Relaxed crystal structures

Al2V4O9 (C2/c), relaxed in r2SCAN+U:
{"group": "C2/c", "cell": {"a": 8.612, "b": 4.951, "c": 13.522, "beta": 90.79}, "sites": [["Al", "8f", 0.001, 0.0047, 0.1504], ["V", "8f", 0.1643, 0.5, 0.0169], ["V", "8f", 0.165, 0.4909, 0.8139], ["O", "4e", 0, 0.2917, 0.25], ["O", "8f", 0.0098, 0.3272, 0.914], ["O", "8f", 0.1467, 0.1419, 0.7525], ["O", "8f", 0.1605, 0.1953, 0.4141], ["O", "8f", 0.1735, 0.1471, 0.0859]]}
